Relaxed crystal structures

ZrRhSn (P-62m), relaxed in r2SCAN:
{"group": "P-62m", "cell": {"a": 7.337, "c": 3.672}, "sites": [["Zr", "3f", 0.3976, 0, 0], ["Rh", "1a", 0, 0, 0], ["Rh", "2d", "1/3", "2/3", 0.5], ["Sn", "3g", 0.733, 0, 0.5]]}

Zr3Rh2PtSn3 (P-62m), relaxed in r2SCAN:
{"group": "P-62m", "cell": {"a": 7.258, "c": 3.832}, "sites": [["Zr", "3f", 0.3977, 0, 0], ["Pt", "1a", 0, 0, 0], ["Rh", "2d", "1/3", "2/3", 0.5], ["Sn", "3g", 0.73, 0, 0.5]]}

Zr3RhIr2Sn3 (P-62m), relaxed in r2SCAN:
{"group": "P-62m", "cell": {"a": 7.336, "c": 3.693}, "sites": [["Zr", "3f", 0.3996, 0, 0], ["Rh", "1a", 0, 0, 0], ["Ir", "2d", "1/3", "2/3", 0.5], ["Sn", "3g", 0.7352, 0, 0.5]]}

Zr3Rh4Sn2 (P-62m), relaxed in r2SCAN:
{"group": "P-62m", "cell": {"a": 6.847, "c": 4.119}, "sites": [["Zr", "3f", 0.3742, 0, 0], ["Rh", "1a", 0, 0, 0], ["Sn", "2d", "1/3", "2/3", 0.5], ["Rh", "3g", 0.7674, 0, 0.5]]}

Zr3Rh3Sn2Si (P-62m), relaxed in PBE:
{"group": "P-62m", "cell": {"a": 6.921, "c": 3.971}, "sites": [["Zr", "3f", 0.3987, 0, 0], ["Si", "1a", 0, 0, 0], ["Sn", "2d", "1/3", "2/3", 0.5], ["Rh", "3g", 0.7693, 0, 0.5]]}

Zr3Rh3AlSn2 (P-62m), relaxed in PBE:
{"group": "P-62m", "cell": {"a": 6.96, "c": 3.99}, "sites": [["Zr", "3f", 0.4068, 0, 0], ["Al", "1a", 0, 0, 0], ["Sn", "2d", "1/3", "2/3", 0.5], ["Rh", "3g", 0.7648, 0, 0.5]]}

Zr3RhIr2Sn3 (P-62c), relaxed in r2SCAN:
{"group": "P-62c", "cell": {"a": 7.364, "c": 7.306}, "sites": [["Zr", "6h", 0.4108, 0.0221, 0.25], ["Rh", "2b", 0, 0, 0.25], ["Ir", "4f", "1/3", "2/3", 0.0401], ["Sn", "6g", 0.7315, 0, 0]]}

Zr3Rh2IrSn3 (P-62c), relaxed in r2SCAN:
{"group": "P-62c", "cell": {"a": 7.326, "c": 7.417}, "sites": [["Zr", "6h", 0.3999, 0.0134, 0.25], ["Ir", "2b", 0, 0, 0.25], ["Rh", "4f", "1/3", "2/3", 0.0341], ["Sn", "6g", 0.7291, 0, 0]]}

Zr3Rh2IrSn3 (P-62m), relaxed in r2SCAN:
{"group": "P-62m", "cell": {"a": 7.308, "c": 3.733}, "sites": [["Zr", "3f", 0.3938, 0, 0], ["Ir", "1a", 0, 0, 0], ["Rh", "2d", "1/3", "2/3", 0.5], ["Sn", "3g", 0.7315, 0, 0.5]]}
